Zr2Ta2NbCo (C2/m)

This crystal was built from Zr2Nb3Fe (R-3m; itself a constructed crystal) by replacing 66.7% of the Nb by Ta in an ordered pattern, then replacing Fe by Co.

Method
We optimised the atoms and lattice with plane-wave r2SCAN in VASP, keeping the symmetry. We then ran RPA@r2SCAN (VASP) on the result. For comparison we relaxed it with PBEsol (VASP).

Computing times, on virtual CPUs of a shared Intel Xeon server
Method | k-points | One run
r2SCAN (VASP) | 8×8×8 | not given
PBEsol (VASP) | 8×8×8 | not given
SCAN (GPAW) | 8×8×8 | 6.2 min on 8 CPUs
RPA@r2SCAN (VASP) | n/a | not given
One run is the wall time to compute the 6-atom cell from scratch, at fixed geometry with those k-points, plus any analysis of its bands, orbitals and charges, which differs between methods. The RPA's time for a cell covers about twenty starts of its program, on the primitive cell and several k-meshes, which count as one run.

The properties listed below are for a state with no moment on Co. The RPA's numerical error is about 5 meV per atom in a crystal with a clear gap and 15 in one without, or at times three times that, so it doesn't resolve smaller differences. Its formation energies count from magnetic elements whose own energies can be 0.1 to 0.2 eV per atom off. Optical values are for the mean permittivity over polarisations, from direct transitions, broadened by 0.1 eV or more, and lack excitons, local fields and phonons. They have a k-mesh of their own (14×14×14), which can leave them a few per cent off. Free electrons have Gaussian fillings of 0.2 eV here, and an assumed damping of 0.1 eV. In tests on known metals, the reflectance of orange or red light was typically 5 points off, but up to 30 in coloured ones such as copper and gold.

Structure
The crystal is monoclinic (C2/m). Its primitive cell in extended XYZ format, in Å:
6
Lattice="2.7772 1.6034 4.1849 -2.7707 1.6212 4.1732 0.0187 -3.2101 4.1732" pbc="T T T"
Co 0 0 0
Zr 0.01 0.006 4.7
Zr 0.015 0.009 7.831
Ta 0.009 -1.605 2.087
Ta -1.385 0.811 2.087
Nb 1.389 0.802 2.092

Properties
Property | Method and value
Formation energy (eV/atom) | r2SCAN gives −0.066, PBEsol gives −0.101, RPA@r2SCAN gives −0.078
Volume per atom (Å³) | r2SCAN gives 18.63, PBEsol gives 18.13
Reflectance at 589 nm (%) | r2SCAN gives 65.2, PBEsol gives 65.9
Refractive index at 589 nm | r2SCAN gives 3.33, PBEsol gives 3.27

It has no band gap in r2SCAN, and the states at the Fermi level are mainly Ta d, Co d and Zr d.

Stability
At 0 K, the machine-learned potential PET-OMat-S finds no imaginary vibration in a supercell of 48 atoms.